Relaxed structures from a DFT study of interstitial H at the coherent twin boundary on (111) in Si (Fd-3m)

They can include metastable forms, forms that only their symmetry keeps from distorting, and reference structures, such as a clean host or a free molecule. Many lattices were held, and may come from another functional. Learned potentials proposed many of the starting structures, and made any amorphous part.

A periodic cell with the fault and a point defect at one site (1 H and 288 Si atoms, charge +1), relaxed in r2SCAN:
289
Lattice="11.54 -6.6626 0 0 13.3252 0 0 0 37.7229" pbc="T T T"
Si 6.097 3.519 2.194
Si 9.597 -3.322 2.325
Si 3.819 -0.086 2.318
Si 7.691 -0.01 2.318
Si 11.536 -0.006 2.327
Si 1.839 3.349 2.317
Si 9.661 3.338 2.32
Si 3.837 6.664 2.318
Si 7.721 6.694 2.32
Si 11.533 6.657 2.326
Si 1.923 9.969 2.325
Si 5.765 9.992 2.327
H 4.804 2.751 2.69
Si 11.491 -4.454 3.131
Si 7.688 -4.424 3.126
Si 5.773 -1.117 3.132
Si 9.615 -1.111 3.124
Si 7.774 2.197 3.134
Si 1.92 5.557 3.133
Si 5.788 5.63 3.135
Si 9.618 5.552 3.125
Si 0.015 8.868 3.126
Si 3.847 8.88 3.124
Si 1.888 12.174 3.131
Si 3.516 2.028 3.257
Si 11.521 -4.445 5.486
Si 5.762 -1.125 5.484
Si 9.606 -1.116 5.479
Si 7.688 2.224 5.489
Si 11.531 2.214 5.481
Si 5.771 5.544 5.489
Si 9.614 5.55 5.48
Si 1.908 5.551 5.484
Si 3.838 8.876 5.479
Si 7.684 8.878 5.481
Si 1.912 12.198 5.486
Si 3.818 2.203 5.562
Si 7.688 -2.229 6.27
Si 11.528 -2.225 6.27
Si 1.882 1.085 6.297
Si 5.771 1.093 6.267
Si 9.609 1.102 6.269
Si 3.833 4.45 6.267
Si 7.695 4.441 6.272
Si 11.529 4.431 6.272
Si 1.915 7.771 6.27
Si 5.76 7.769 6.269
Si 9.603 7.767 6.272
Si 3.838 11.094 6.27
Si 7.685 -2.227 8.622
Si 11.53 -2.226 8.622
Si 1.905 1.099 8.644
Si 5.763 1.105 8.622
Si 9.608 1.105 8.621
Si 3.84 4.437 8.623
Si 7.687 4.437 8.625
Si 11.53 4.434 8.624
Si 1.915 7.768 8.622
Si 5.761 7.767 8.622
Si 9.606 7.768 8.624
Si 3.839 11.097 8.622
Si 9.608 -3.337 9.41
Si 3.839 -0.007 9.409
Si 7.686 -0.006 9.409
Si 11.532 -0.005 9.409
Si 1.914 3.327 9.409
Si 5.763 3.327 9.408
Si 9.609 3.324 9.411
Si 3.838 6.659 9.409
Si 7.684 6.658 9.411
Si 11.522 6.652 9.419
Si 1.915 9.988 9.41
Si 5.763 9.988 9.409
Si 9.61 -3.336 11.783
Si 3.841 -0.005 11.783
Si 7.687 -0.004 11.783
Si 11.533 -0.004 11.783
Si 1.917 3.328 11.783
Si 5.763 3.327 11.782
Si 9.609 3.326 11.784
Si 3.84 6.658 11.783
Si 7.686 6.658 11.784
Si 11.53 6.657 11.79
Si 1.917 9.99 11.783
Si 5.764 9.989 11.783
Si 7.687 -2.225 12.569
Si 11.533 -2.225 12.569
Si 1.916 1.106 12.568
Si 5.764 1.106 12.569
Si 9.61 1.106 12.569
Si 3.84 4.438 12.569
Si 7.686 4.437 12.569
Si 11.533 4.435 12.572
Si 1.917 7.769 12.569
Si 5.763 7.769 12.569
Si 9.608 7.77 12.572
Si 3.84 11.1 12.569
Si 7.688 -2.224 14.922
Si 11.535 -2.224 14.922
Si 1.918 1.107 14.921
Si 5.765 1.107 14.922
Si 9.611 1.107 14.922
Si 3.842 4.438 14.922
Si 7.688 4.438 14.922
Si 11.535 4.437 14.924
Si 1.918 7.77 14.922
Si 5.764 7.77 14.922
Si 9.611 7.77 14.924
Si 3.842 11.101 14.922
Si 11.535 -4.445 15.704
Si 5.765 -1.114 15.704
Si 9.612 -1.114 15.704
Si 3.842 2.218 15.704
Si 7.688 2.217 15.704
Si 11.535 2.217 15.705
Si 1.918 5.549 15.704
Si 5.765 5.549 15.704
Si 9.611 5.549 15.704
Si 3.841 8.88 15.704
Si 7.687 8.881 15.705
Si 1.918 12.211 15.704
Si 11.537 -4.444 18.059
Si 5.766 -1.113 18.059
Si 9.613 -1.113 18.059
Si 3.843 2.218 18.059
Si 7.69 2.218 18.059
Si 11.536 2.218 18.059
Si 1.92 5.55 18.059
Si 5.766 5.55 18.059
Si 9.613 5.55 18.059
Si 3.843 8.881 18.059
Si 7.689 8.881 18.059
Si 1.92 12.212 18.059
Si 9.613 -3.334 18.841
Si 3.843 -0.002 18.841
Si 7.69 -0.003 18.841
Si 11.537 -0.003 18.842
Si 1.92 3.329 18.841
Si 5.766 3.329 18.841
Si 9.613 3.329 18.841
Si 3.843 6.66 18.841
Si 7.69 6.66 18.842
Si 11.536 6.66 18.841
Si 1.92 9.992 18.841
Si 5.766 9.992 18.841
Si 9.615 -3.333 21.196
Si 3.845 -0.001 21.196
Si 7.692 -0.001 21.196
Si 11.538 -0.002 21.196
Si 1.922 3.33 21.196
Si 5.768 3.33 21.196
Si 9.615 3.33 21.196
Si 3.845 6.661 21.196
Si 7.691 6.661 21.196
Si 11.538 6.661 21.196
Si 1.922 9.993 21.196
Si 5.768 9.992 21.196
Si 7.692 -2.222 21.979
Si 11.538 -2.222 21.979
Si 1.922 1.109 21.979
Si 5.768 1.109 21.979
Si 9.615 1.109 21.979
Si 3.845 4.44 21.979
Si 7.692 4.44 21.979
Si 11.538 4.44 21.979
Si 1.922 7.772 21.979
Si 5.768 7.772 21.979
Si 9.615 7.772 21.979
Si 3.845 11.103 21.978
Si 9.617 -5.553 24.333
Si 3.847 -2.221 24.333
Si 7.693 -2.221 24.333
Si 1.923 1.11 24.333
Si 5.77 1.11 24.333
Si 9.616 1.11 24.333
Si 0 4.441 24.333
Si 3.846 4.441 24.333
Si 7.693 4.441 24.333
Si 1.923 7.773 24.333
Si 5.77 7.772 24.333
Si 0 11.104 24.333
Si 7.693 -4.442 25.115
Si 1.924 -1.111 25.115
Si 5.77 -1.111 25.115
Si 9.617 -1.111 25.115
Si 0 2.221 25.115
Si 3.847 2.22 25.115
Si 7.693 2.22 25.115
Si 1.923 5.552 25.115
Si 5.77 5.552 25.115
Si 9.617 5.552 25.115
Si 0 8.883 25.115
Si 3.847 8.883 25.115
Si 7.695 -4.441 27.468
Si 1.926 -1.11 27.467
Si 5.772 -1.11 27.468
Si 9.618 -1.11 27.468
Si 0.002 2.222 27.467
Si 3.849 2.221 27.468
Si 7.695 2.221 27.468
Si 1.925 5.553 27.468
Si 5.771 5.553 27.468
Si 9.618 5.553 27.468
Si 0.002 8.884 27.468
Si 3.848 8.884 27.468
Si 5.771 -3.331 28.254
Si 9.618 -3.331 28.254
Si 0.003 0.001 28.251
Si 3.849 0.001 28.254
Si 7.695 0 28.254
Si 1.925 3.332 28.254
Si 5.772 3.332 28.254
Si 9.618 3.331 28.254
Si 0.002 6.663 28.254
Si 3.848 6.663 28.254
Si 7.695 6.663 28.254
Si 1.925 9.994 28.254
Si 5.773 -3.33 30.628
Si 9.62 -3.33 30.627
Si 0.006 0.003 30.623
Si 3.85 0.001 30.627
Si 7.697 0 30.627
Si 1.927 3.333 30.627
Si 5.773 3.332 30.628
Si 9.62 3.332 30.627
Si 0.003 6.663 30.628
Si 3.849 6.665 30.627
Si 7.696 6.664 30.627
Si 1.926 9.995 30.627
Si 7.697 -4.44 31.413
Si 1.928 -1.109 31.412
Si 5.774 -1.109 31.414
Si 9.62 -1.11 31.414
Si 0.004 2.223 31.412
Si 3.85 2.222 31.414
Si 7.696 2.221 31.413
Si 1.927 5.553 31.414
Si 5.772 5.554 31.413
Si 9.624 5.556 31.405
Si 0.003 8.884 31.413
Si 3.85 8.885 31.414
Si 7.698 -4.44 33.765
Si 1.929 -1.11 33.764
Si 5.775 -1.11 33.766
Si 9.621 -1.11 33.767
Si 0.004 2.224 33.764
Si 3.85 2.222 33.768
Si 7.699 2.22 33.766
Si 1.927 5.555 33.766
Si 5.774 5.556 33.766
Si 9.632 5.56 33.755
Si 0.004 8.885 33.765
Si 3.85 8.885 33.767
Si 9.622 -5.548 34.547
Si 3.851 -2.219 34.55
Si 7.698 -2.22 34.549
Si 1.926 1.111 34.547
Si 5.773 1.111 34.55
Si 9.622 1.111 34.549
Si 0.005 4.443 34.55
Si 3.85 4.443 34.549
Si 7.709 4.45 34.524
Si 1.927 7.775 34.549
Si 5.774 7.776 34.549
Si 0.007 11.106 34.547
Si 9.624 -5.546 36.902
Si 3.853 -2.221 36.905
Si 7.699 -2.223 36.904
Si 1.918 1.106 36.902
Si 5.78 1.099 36.908
Si 9.625 1.109 36.904
Si 0.004 4.446 36.905
Si 3.844 4.454 36.907
Si 7.735 4.464 36.873
Si 1.925 7.777 36.903
Si 5.774 7.779 36.904
Si 0.01 11.106 36.902
Si 5.801 3.348 37.61
Si 5.775 -3.328 37.695
Si 9.622 -3.328 37.693
Si 3.842 0.004 37.686
Si 7.705 -0.004 37.69
Si 1.926 3.324 37.686
Si 9.632 3.33 37.687
Si 0.007 6.664 37.695
Si 3.85 6.672 37.689
Si 7.7 6.675 37.687
Si 11.538 6.66 37.694
Si 1.93 9.995 37.693

A periodic cell with the fault and a point defect at one site (1 H and 288 Si atoms, charge +1), relaxed in r2SCAN:
289
Lattice="11.54 -6.6626 0 0 13.3252 0 0 0 37.7229" pbc="T T T"
Si 9.616 -3.338 2.33
Si 3.849 -0.007 2.331
Si 7.694 -0.006 2.33
Si 1.924 3.327 2.332
Si 5.772 3.325 2.33
Si 9.617 3.325 2.329
Si -0.001 6.655 2.328
Si 3.848 6.655 2.328
Si 7.693 6.657 2.33
Si 11.538 6.656 2.33
Si 1.923 9.976 2.32
Si 5.77 9.988 2.329
Si 5.772 -1.117 3.115
Si 9.617 -1.117 3.113
Si 0.001 2.216 3.114
Si 3.847 2.216 3.114
Si 7.694 2.215 3.114
Si 1.924 5.548 3.111
Si 5.771 5.545 3.113
Si 9.615 5.545 3.115
Si -0.001 8.875 3.112
Si 3.848 8.875 3.111
Si 7.693 8.877 3.114
Si 1.924 12.196 3.091
Si 1.924 12.168 5.441
Si 11.527 -4.446 5.472
Si 5.775 -1.119 5.469
Si 9.614 -1.117 5.468
Si 3.862 2.216 5.472
Si 7.698 2.216 5.468
Si 11.538 2.209 5.466
Si 5.774 5.545 5.468
Si 9.613 5.544 5.469
Si 1.925 5.557 5.466
Si 3.85 8.871 5.466
Si 7.69 8.879 5.468
Si 1.924 1.078 6.178
Si 0.007 4.443 6.247
Si 3.842 4.443 6.248
Si 7.696 -2.229 6.26
Si 5.779 1.101 6.254
Si 9.617 1.103 6.257
Si 7.692 4.433 6.26
Si 11.533 4.427 6.251
Si 1.924 7.774 6.259
Si 5.772 7.765 6.257
Si 9.609 7.764 6.253
Si 3.856 11.089 6.251
Si 1.925 0.721 8.483
Si 9.609 -5.545 8.603
Si 7.697 -2.218 8.613
Si 11.482 -2.161 8.599
Si 5.779 1.116 8.603
Si 9.598 1.118 8.61
Si 7.691 4.443 8.613
Si 11.525 4.396 8.605
Si 3.907 4.505 8.6
Si 1.924 7.778 8.612
Si 5.792 7.781 8.609
Si 3.864 11.055 8.604
H 1.95 2.221 9.013
Si 5.793 -3.341 9.416
Si 9.613 -3.332 9.424
Si 3.911 -0.064 9.42
Si 7.692 -0.001 9.413
Si 11.526 0.043 9.419
Si 5.775 3.33 9.424
Si 9.598 3.322 9.415
Si 11.478 6.603 9.421
Si 3.865 6.709 9.42
Si 7.698 6.66 9.413
Si 1.924 9.99 9.414
Si 1.925 3.711 9.539
Si 11.538 -6.66 11.791
Si 5.774 -3.32 11.789
Si 9.616 -3.323 11.796
Si 3.85 0.002 11.79
Si 7.697 0.009 11.786
Si 11.535 0.021 11.794
Si 5.772 3.339 11.796
Si 9.615 3.343 11.788
Si 3.854 6.684 11.794
Si 7.692 6.671 11.786
Si 1.924 10.001 11.788
Si 1.925 3.385 11.867
Si 9.614 -5.545 12.577
Si 3.846 -2.217 12.58
Si 7.694 -2.209 12.581
Si 11.517 -2.19 12.606
Si 1.924 1.122 12.553
Si 5.774 1.117 12.577
Si 9.612 1.126 12.583
Si 3.872 4.473 12.606
Si 7.694 4.453 12.581
Si 1.924 7.784 12.582
Si 5.776 7.789 12.583
Si 0.002 11.108 12.58
Si 9.618 -5.544 14.931
Si 3.848 -2.211 14.933
Si 7.694 -2.21 14.934
Si 1.924 1.129 14.918
Si 5.77 1.119 14.931
Si 9.616 1.123 14.935
Si 7.694 4.452 14.934
Si 1.924 7.785 14.935
Si 5.773 7.786 14.935
Si 0.001 11.114 14.932
Si 11.533 -2.203 14.953
Si 3.855 4.46 14.953
Si 7.696 -4.431 15.717
Si 1.924 -1.095 15.706
Si 5.77 -1.101 15.716
Si 9.61 -1.094 15.726
Si -0.001 2.232 15.713
Si 3.848 2.232 15.713
Si 7.692 2.232 15.716
Si 1.924 5.567 15.722
Si 5.778 5.568 15.726
Si 9.618 5.561 15.716
Si 0 8.894 15.717
Si 3.848 8.894 15.717
Si 7.696 -4.433 18.072
Si 1.924 -1.097 18.065
Si 5.771 -1.102 18.071
Si 9.615 -1.099 18.078
Si 0.002 2.229 18.069
Si 3.847 2.229 18.069
Si 7.693 2.23 18.071
Si 1.924 5.563 18.076
Si 5.773 5.564 18.078
Si 9.618 5.561 18.071
Si 0.001 8.893 18.072
Si 3.848 8.893 18.072
Si 5.772 -3.323 18.854
Si 9.618 -3.322 18.854
Si 0.001 0.009 18.853
Si 3.847 0.009 18.853
Si 7.691 0.01 18.858
Si 1.924 3.34 18.854
Si 5.77 3.34 18.854
Si 9.616 3.34 18.854
Si 0 6.673 18.857
Si 3.848 6.673 18.857
Si 7.697 6.673 18.858
Si 1.924 10.006 18.851
Si 5.771 -3.325 21.209
Si 9.619 -3.325 21.209
Si 0.001 0.007 21.209
Si 3.847 0.006 21.208
Si 7.693 0.007 21.211
Si 1.924 3.337 21.209
Si 5.77 3.337 21.209
Si 9.617 3.338 21.209
Si 0.001 6.67 21.211
Si 3.848 6.67 21.211
Si 7.696 6.67 21.211
Si 1.924 10.002 21.207
Si 9.619 -5.546 21.993
Si 3.848 -2.215 21.991
Si 7.695 -2.215 21.992
Si 1.924 1.116 21.992
Si 5.77 1.117 21.993
Si 9.617 1.117 21.993
Si 0.001 4.448 21.992
Si 3.847 4.448 21.992
Si 7.694 4.448 21.992
Si 1.924 7.781 21.991
Si 5.771 7.779 21.993
Si 0.001 11.111 21.991
Si 9.619 -5.548 24.347
Si 3.848 -2.217 24.346
Si 7.695 -2.217 24.346
Si 1.925 1.115 24.346
Si 5.771 1.115 24.347
Si 9.618 1.115 24.347
Si 0.001 4.446 24.346
Si 3.848 4.446 24.346
Si 7.694 4.446 24.346
Si 1.925 7.778 24.346
Si 5.771 7.777 24.347
Si 0.001 11.109 24.346
Si 7.695 -4.438 25.129
Si 1.924 -1.107 25.128
Si 5.771 -1.107 25.128
Si 9.618 -1.107 25.128
Si 0.002 2.225 25.129
Si 3.847 2.225 25.129
Si 7.694 2.225 25.129
Si 1.924 5.557 25.128
Si 5.771 5.556 25.128
Si 9.618 5.556 25.128
Si 0.001 8.888 25.129
Si 3.848 8.888 25.129
Si 7.695 -4.44 27.481
Si 1.925 -1.109 27.481
Si 5.772 -1.109 27.481
Si 9.618 -1.109 27.481
Si 0.002 2.222 27.481
Si 3.848 2.222 27.481
Si 7.694 2.223 27.481
Si 1.925 5.554 27.481
Si 5.771 5.554 27.481
Si 9.618 5.554 27.481
Si 0.001 8.885 27.481
Si 3.848 8.885 27.481
Si 5.771 -3.33 28.267
Si 9.618 -3.33 28.267
Si 0.001 0.001 28.267
Si 3.848 0.001 28.266
Si 7.695 0.001 28.267
Si 1.924 3.333 28.266
Si 5.771 3.332 28.267
Si 9.618 3.332 28.266
Si 0.001 6.664 28.267
Si 3.848 6.664 28.267
Si 7.694 6.664 28.267
Si 1.925 9.995 28.267
Si 5.771 -3.333 30.64
Si 9.618 -3.333 30.64
Si 0.001 -0.002 30.64
Si 3.848 -0.002 30.64
Si 7.694 -0.002 30.64
Si 1.924 3.329 30.64
Si 5.771 3.33 30.64
Si 9.617 3.33 30.64
Si 0.001 6.661 30.64
Si 3.848 6.661 30.64
Si 7.694 6.661 30.64
Si 1.924 9.993 30.64
Si 7.695 -4.443 31.426
Si 1.925 -1.112 31.426
Si 5.771 -1.112 31.426
Si 9.618 -1.112 31.426
Si 0.001 2.219 31.426
Si 3.848 2.219 31.426
Si 7.694 2.219 31.426
Si 1.924 5.55 31.425
Si 5.771 5.55 31.426
Si 9.617 5.55 31.426
Si 0.001 8.882 31.426
Si 3.848 8.882 31.426
Si 5.771 -1.114 33.778
Si 9.617 -1.114 33.778
Si 0 2.217 33.778
Si 3.847 2.217 33.778
Si 7.694 2.217 33.778
Si 1.924 5.547 33.777
Si 5.77 5.548 33.779
Si 9.617 5.548 33.778
Si 0 8.88 33.778
Si 3.847 8.88 33.778
Si 7.694 8.88 33.778
Si 1.924 12.211 33.779
Si 7.694 -2.225 34.561
Si 1.924 1.107 34.561
Si 5.771 1.106 34.56
Si 9.617 1.107 34.56
Si 0.001 4.437 34.56
Si 3.847 4.437 34.56
Si 7.694 4.438 34.561
Si 1.924 7.768 34.558
Si 5.771 7.769 34.56
Si 9.617 7.769 34.56
Si 0 11.101 34.56
Si 3.848 11.101 34.56
Si 7.694 -2.226 36.915
Si 1.923 1.105 36.916
Si 5.771 1.105 36.915
Si 9.617 1.105 36.915
Si 0 4.436 36.915
Si 3.847 4.436 36.915
Si 7.693 4.436 36.915
Si 1.923 7.764 36.911
Si 5.77 7.768 36.915
Si 9.616 7.767 36.914
Si -0.001 11.099 36.915
Si 3.847 11.099 36.915
Si 9.617 -3.337 37.698
Si 3.848 -0.005 37.698
Si 7.694 -0.006 37.698
Si 1.924 3.326 37.699
Si 5.77 3.325 37.698
Si 9.616 3.326 37.698
Si 0 6.656 37.696
Si 3.847 6.656 37.696
Si 7.693 6.657 37.698
Si 1.923 9.985 37.69
Si 5.77 9.989 37.698
Si -0.001 13.32 37.698

A periodic cell with the fault and a point defect at one site (1 H and 288 Si atoms, charge +1), relaxed in r2SCAN:
289
Lattice="11.54 -6.6626 0 0 13.3252 0 0 0 37.7229" pbc="T T T"
Si 5.766 -3.327 2.324
Si 9.615 -3.328 2.325
Si 0 0.001 2.328
Si 3.85 0.002 2.325
Si 7.694 0.001 2.329
Si 1.925 3.335 2.326
Si 5.776 3.336 2.323
Si 9.616 3.33 2.326
Si 0.001 6.658 2.323
Si 3.847 6.664 2.329
Si 7.691 6.664 2.325
Si 1.925 9.993 2.325
Si 7.689 -4.437 3.1
Si 1.926 -1.11 3.104
Si 5.771 -1.109 3.113
Si 9.617 -1.109 3.113
Si 0 2.225 3.105
Si 3.853 2.225 3.099
Si 7.694 2.222 3.113
Si 1.925 5.554 3.113
Si 5.77 5.554 3.113
Si 9.615 5.553 3.105
Si 0.001 8.878 3.098
Si 3.847 8.884 3.113
Si 3.865 2.232 5.449
Si 0.001 8.864 5.449
Si 7.678 -4.431 5.451
Si 1.931 -1.113 5.457
Si 5.772 -1.108 5.468
Si 9.616 -1.109 5.468
Si 0.001 2.23 5.458
Si 7.695 2.221 5.469
Si 9.61 5.549 5.458
Si 1.926 5.554 5.468
Si 5.77 5.555 5.469
Si 3.847 8.883 5.468
Si 9.604 -5.543 6.211
Si 1.939 1.121 6.207
Si 0.001 11.088 6.206
Si 3.851 -2.221 6.252
Si 7.694 -2.218 6.255
Si 5.772 1.111 6.255
Si 9.616 1.111 6.255
Si 0.001 4.447 6.252
Si 3.848 4.445 6.255
Si 7.691 4.441 6.253
Si 1.926 7.773 6.256
Si 5.769 7.774 6.255
Si 9.556 -5.515 8.565
Si 3.853 -2.223 8.606
Si 7.691 -2.217 8.611
Si 1.985 1.148 8.558
Si 5.773 1.113 8.611
Si 9.617 1.109 8.611
Si 3.849 4.445 8.611
Si 7.687 4.439 8.606
Si 0.001 4.452 8.606
Si 1.924 7.772 8.611
Si 5.767 7.776 8.611
Si 0 11.035 8.557
Si 0.001 0.001 9.003
Si 5.773 -3.331 9.407
Si 9.621 -3.314 9.406
Si 3.856 -0.008 9.405
Si 7.694 0.002 9.406
Si 1.92 3.346 9.405
Si 5.767 3.331 9.407
Si 9.604 3.331 9.405
Si 0.001 6.668 9.407
Si 3.847 6.664 9.406
Si 7.683 6.654 9.406
Si 1.937 9.993 9.405
H 0.045 13.29 10.594
Si 5.774 -3.331 11.781
Si 9.621 -3.314 11.782
Si 3.856 -0.008 11.782
Si 7.694 0.002 11.781
Si 1.92 3.346 11.782
Si 5.767 3.331 11.781
Si 9.604 3.331 11.782
Si 0 6.668 11.781
Si 3.847 6.664 11.781
Si 7.683 6.654 11.782
Si 1.937 9.994 11.782
Si 0.001 0.002 12.184
Si 9.556 -5.515 12.622
Si 3.854 -2.223 12.581
Si 7.691 -2.217 12.577
Si 1.985 1.148 12.629
Si 5.772 1.113 12.577
Si 9.616 1.11 12.577
Si 3.849 4.445 12.577
Si 7.687 4.439 12.582
Si 0.001 4.452 12.582
Si 1.924 7.772 12.577
Si 5.767 7.776 12.577
Si 0 11.036 12.631
Si 3.851 -2.221 14.935
Si 7.694 -2.218 14.932
Si 5.772 1.111 14.932
Si 9.616 1.111 14.932
Si 0.001 4.447 14.935
Si 3.848 4.445 14.932
Si 7.691 4.441 14.935
Si 1.926 7.774 14.932
Si 5.769 7.774 14.932
Si 9.604 -5.543 14.976
Si 1.939 1.121 14.98
Si 0.001 11.088 14.982
Si 7.678 -4.431 15.736
Si 1.931 -1.113 15.73
Si 5.771 -1.108 15.719
Si 9.616 -1.109 15.719
Si 0.001 2.231 15.729
Si 3.865 2.232 15.738
Si 7.694 2.221 15.719
Si 9.61 5.549 15.729
Si 1.926 5.554 15.719
Si 5.769 5.555 15.719
Si 0.001 8.864 15.739
Si 3.847 8.883 15.719
Si 7.689 -4.437 18.087
Si 1.926 -1.11 18.083
Si 5.771 -1.109 18.074
Si 9.616 -1.109 18.074
Si 0 2.225 18.083
Si 3.853 2.226 18.089
Si 7.694 2.222 18.075
Si 1.924 5.554 18.075
Si 5.77 5.554 18.075
Si 9.615 5.553 18.083
Si 0 8.878 18.089
Si 3.847 8.884 18.074
Si 5.766 -3.327 18.864
Si 9.615 -3.328 18.862
Si 0 0.001 18.86
Si 3.85 0.002 18.862
Si 7.693 0.001 18.858
Si 1.925 3.335 18.862
Si 5.775 3.336 18.865
Si 9.616 3.33 18.862
Si 0 6.658 18.865
Si 3.847 6.664 18.858
Si 7.691 6.664 18.862
Si 1.925 9.993 18.862
Si 5.768 -3.329 21.217
Si 9.616 -3.329 21.216
Si 0 0.002 21.215
Si 3.847 0.001 21.216
Si 7.693 0.001 21.213
Si 1.923 3.333 21.216
Si 5.772 3.334 21.218
Si 9.616 3.332 21.216
Si 0 6.662 21.218
Si 3.846 6.664 21.213
Si 7.692 6.664 21.216
Si 1.924 9.995 21.216
Si 9.616 -5.551 21.996
Si 3.846 -2.219 21.999
Si 7.692 -2.219 21.997
Si 1.923 1.112 21.996
Si 5.771 1.112 21.997
Si 9.616 1.111 21.997
Si -0.001 4.442 22
Si 3.847 4.444 21.997
Si 7.694 4.444 21.999
Si 1.923 7.773 21.997
Si 5.769 7.775 21.997
Si 0 11.105 21.996
Si 9.616 -5.55 24.35
Si 3.846 -2.219 24.352
Si 7.693 -2.219 24.351
Si 1.923 1.112 24.35
Si 5.77 1.112 24.351
Si 9.616 1.112 24.351
Si 0 4.443 24.353
Si 3.846 4.444 24.351
Si 7.693 4.444 24.353
Si 1.923 7.774 24.351
Si 5.769 7.775 24.351
Si 0 11.106 24.35
Si 7.693 -4.44 25.131
Si 1.922 -1.109 25.132
Si 5.77 -1.109 25.132
Si 9.616 -1.109 25.132
Si -0.001 2.222 25.133
Si 3.846 2.223 25.132
Si 7.693 2.222 25.132
Si 1.923 5.554 25.132
Si 5.769 5.554 25.132
Si 9.617 5.554 25.132
Si 0 8.885 25.131
Si 3.846 8.885 25.132
Si 7.693 -4.44 27.483
Si 1.923 -1.108 27.484
Si 5.77 -1.108 27.484
Si 9.617 -1.108 27.484
Si 0 2.223 27.484
Si 3.847 2.223 27.484
Si 7.694 2.223 27.484
Si 1.924 5.554 27.484
Si 5.77 5.554 27.484
Si 9.617 5.554 27.484
Si 0 8.885 27.483
Si 3.847 8.886 27.484
Si 5.77 -3.329 28.269
Si 9.617 -3.329 28.269
Si 0 0.002 28.269
Si 3.847 0.002 28.269
Si 7.693 0.002 28.269
Si 1.923 3.333 28.269
Si 5.77 3.333 28.269
Si 9.617 3.333 28.268
Si 0 6.665 28.269
Si 3.847 6.665 28.269
Si 7.693 6.665 28.269
Si 1.923 9.996 28.269
Si 5.77 -3.329 30.642
Si 9.617 -3.33 30.641
Si 0 0.002 30.641
Si 3.847 0.002 30.641
Si 7.694 0.002 30.641
Si 1.924 3.333 30.642
Si 5.77 3.333 30.642
Si 9.617 3.333 30.641
Si 0 6.665 30.642
Si 3.847 6.664 30.641
Si 7.694 6.665 30.641
Si 1.924 9.996 30.641
Si 7.694 -4.44 31.427
Si 1.924 -1.108 31.426
Si 5.771 -1.108 31.426
Si 9.617 -1.108 31.426
Si 0.001 2.223 31.426
Si 3.847 2.223 31.427
Si 7.694 2.223 31.426
Si 1.924 5.554 31.426
Si 5.771 5.554 31.426
Si 9.617 5.554 31.426
Si 0.001 8.886 31.427
Si 3.847 8.885 31.426
Si 7.694 -4.44 33.779
Si 1.924 -1.108 33.778
Si 5.771 -1.109 33.778
Si 9.617 -1.109 33.778
Si 0.001 2.222 33.778
Si 3.847 2.223 33.779
Si 7.694 2.223 33.778
Si 1.924 5.554 33.778
Si 5.77 5.554 33.778
Si 9.618 5.554 33.778
Si 0.001 8.885 33.779
Si 3.847 8.885 33.778
Si 9.617 -5.55 34.56
Si 3.847 -2.219 34.558
Si 7.694 -2.219 34.559
Si 1.924 1.112 34.56
Si 5.771 1.112 34.559
Si 9.617 1.112 34.559
Si 0.001 4.443 34.558
Si 3.848 4.444 34.56
Si 7.695 4.444 34.558
Si 1.924 7.775 34.559
Si 5.77 7.775 34.559
Si 0.001 11.106 34.56
Si 9.617 -5.551 36.914
Si 3.846 -2.219 36.911
Si 7.693 -2.219 36.913
Si 1.924 1.112 36.914
Si 5.771 1.112 36.913
Si 9.617 1.111 36.913
Si 0 4.442 36.911
Si 3.848 4.444 36.913
Si 7.695 4.444 36.911
Si 1.924 7.773 36.913
Si 5.77 7.775 36.913
Si 0 11.106 36.914
Si 5.769 -3.329 37.693
Si 9.617 -3.329 37.694
Si 0.001 0.002 37.696
Si 3.848 0.001 37.694
Si 7.694 0.002 37.697
Si 1.924 3.334 37.694
Si 5.773 3.334 37.693
Si 9.617 3.332 37.695
Si 0.001 6.662 37.692
Si 3.847 6.664 37.697
Si 7.693 6.664 37.694
Si 1.924 9.995 37.694
